Relaxed structures: Sb(0001) on CaF2(111) (fluorite structure)

The metal film is strained to fit the substrate, and the learned potential PET-MAD placed it. DFT then relaxed the substrate's upper half and the film's two nearest planes, with the rest of the film rigid.

The strained film alone (42 Sb atoms), relaxed in r2SCAN+rVV10:
42
Lattice="11.4894 0 0 5.7447 9.9501 0 0 0 31.2034" pbc="T T F"
Sb 3.535 0.776 16.474
Sb 7.613 2.19 16.502
Sb 11.719 3.588 16.508
Sb 4.344 5.049 16.509
Sb 8.426 6.431 16.473
Sb 12.514 7.881 16.509
Sb 16.619 9.316 16.475
Sb 5.968 0.302 18.017
Sb 10.069 1.709 18.019
Sb 2.701 3.132 18.003
Sb 6.8 4.559 18.015
Sb 10.882 5.971 18.002
Sb 14.995 7.417 18.004
Sb 7.612 8.824 17.956
Sb 1.046 1.242 20.335
Sb 5.15 2.664 20.335
Sb 9.253 4.085 20.335
Sb 13.357 5.507 20.335
Sb 5.97 6.928 20.335
Sb 10.074 8.35 20.335
Sb 14.177 9.771 20.335
Sb 3.508 0.769 21.846
Sb 7.612 2.19 21.846
Sb 11.715 3.611 21.846
Sb 4.329 5.033 21.846
Sb 8.432 6.454 21.846
Sb 12.536 7.876 21.846
Sb 16.639 9.297 21.846
Sb 5.97 0.295 24.117
Sb 10.074 1.716 24.117
Sb 2.688 3.138 24.117
Sb 6.791 4.559 24.117
Sb 10.895 5.981 24.117
Sb 14.998 7.402 24.117
Sb 7.612 8.823 24.117
Sb 1.046 1.242 25.627
Sb 5.15 2.664 25.627
Sb 9.253 4.085 25.627
Sb 13.357 5.507 25.627
Sb 5.97 6.928 25.627
Sb 10.074 8.35 25.627
Sb 14.177 9.771 25.627

The substrate's slab alone (27 Ca and 54 F atoms), relaxed in r2SCAN+rVV10:
81
Lattice="11.4894 0 0 5.7447 9.9501 0 0 0 31.2034" pbc="T T F"
F 3.834 2.212 5.5
F 7.664 2.212 5.5
F 11.494 2.212 5.5
F 5.749 5.528 5.5
F 9.579 5.528 5.5
F 13.409 5.528 5.5
F 7.664 8.845 5.5
F 11.494 8.845 5.5
F 15.324 8.845 5.5
Ca 1.916 1.104 6.313
Ca 5.746 1.104 6.313
Ca 9.576 1.104 6.313
Ca 3.831 4.42 6.313
Ca 7.661 4.42 6.313
Ca 11.491 4.42 6.313
Ca 5.746 7.737 6.313
Ca 9.576 7.737 6.313
Ca 13.406 7.737 6.313
F 0.002 0 7.116
F 3.832 0 7.116
F 7.662 0 7.116
F 1.917 3.316 7.116
F 5.747 3.316 7.116
F 9.577 3.316 7.116
F 3.832 6.633 7.116
F 7.662 6.633 7.116
F 11.492 6.633 7.116
F 1.915 1.105 8.659
F 5.745 1.105 8.659
F 9.575 1.105 8.659
F 3.83 4.422 8.659
F 7.66 4.422 8.659
F 11.49 4.422 8.659
F 5.745 7.739 8.659
F 9.575 7.739 8.659
F 13.405 7.739 8.659
Ca 0 0 9.454
Ca 3.83 0 9.454
Ca 7.66 0 9.454
Ca 1.915 3.317 9.454
Ca 5.745 3.317 9.454
Ca 9.575 3.317 9.454
Ca 3.83 6.633 9.454
Ca 7.66 6.633 9.454
Ca 11.489 6.633 9.454
F 3.83 2.211 10.252
F 7.659 2.211 10.252
F 11.489 2.211 10.252
F 5.745 5.528 10.252
F 9.574 5.528 10.252
F 13.404 5.528 10.252
F 7.659 8.845 10.252
F 11.489 8.845 10.252
F 15.319 8.845 10.252
F 1.913 3.314 11.797
F 5.743 3.314 11.797
F 9.573 3.314 11.797
F 3.828 6.631 11.797
F 7.658 6.631 11.797
F 11.488 6.631 11.797
F 5.743 9.947 11.797
F 9.573 9.947 11.797
F 13.403 9.947 11.797
Ca 3.825 2.21 12.597
Ca 7.655 2.21 12.597
Ca 11.485 2.21 12.597
Ca 5.74 5.526 12.597
Ca 9.57 5.526 12.597
Ca 13.4 5.526 12.597
Ca 7.655 8.843 12.597
Ca 11.485 8.843 12.597
Ca 15.315 8.843 12.597
F 1.911 1.103 13.413
F 5.741 1.103 13.413
F 9.571 1.103 13.413
F 3.826 4.42 13.413
F 7.656 4.42 13.413
F 11.486 4.42 13.413
F 5.741 7.736 13.413
F 9.571 7.736 13.413
F 13.401 7.736 13.413

The strained film alone (42 Sb atoms), relaxed in r2SCAN+rVV10:
42
Lattice="11.4894 0 0 5.7447 9.9501 0 0 0 31.2034" pbc="T T F"
Sb 3.503 0.764 15.549
Sb 7.607 2.186 15.549
Sb 11.71 3.607 15.549
Sb 4.324 5.029 15.549
Sb 8.427 6.45 15.549
Sb 12.531 7.872 15.549
Sb 16.634 9.293 15.549
Sb 5.965 0.291 17.054
Sb 10.069 1.712 17.054
Sb 2.683 3.134 17.054
Sb 6.786 4.555 17.054
Sb 10.889 5.976 17.054
Sb 14.993 7.398 17.054
Sb 7.607 8.819 17.054
Sb 1.039 1.237 19.357
Sb 5.143 2.658 19.357
Sb 9.246 4.08 19.357
Sb 13.349 5.501 19.357
Sb 5.963 6.922 19.357
Sb 10.067 8.344 19.357
Sb 14.17 9.765 19.357
Sb 3.501 0.763 20.867
Sb 7.605 2.184 20.867
Sb 11.708 3.606 20.867
Sb 4.322 5.027 20.867
Sb 8.425 6.449 20.867
Sb 12.529 7.87 20.867
Sb 16.632 9.291 20.867
Sb 5.963 0.289 23.138
Sb 10.067 1.711 23.138
Sb 2.681 3.132 23.138
Sb 6.784 4.553 23.138
Sb 10.887 5.975 23.138
Sb 14.991 7.396 23.138
Sb 7.605 8.818 23.138
Sb 1.039 1.237 24.648
Sb 5.143 2.658 24.648
Sb 9.246 4.08 24.648
Sb 13.349 5.501 24.648
Sb 5.963 6.922 24.648
Sb 10.067 8.344 24.648
Sb 14.17 9.765 24.648
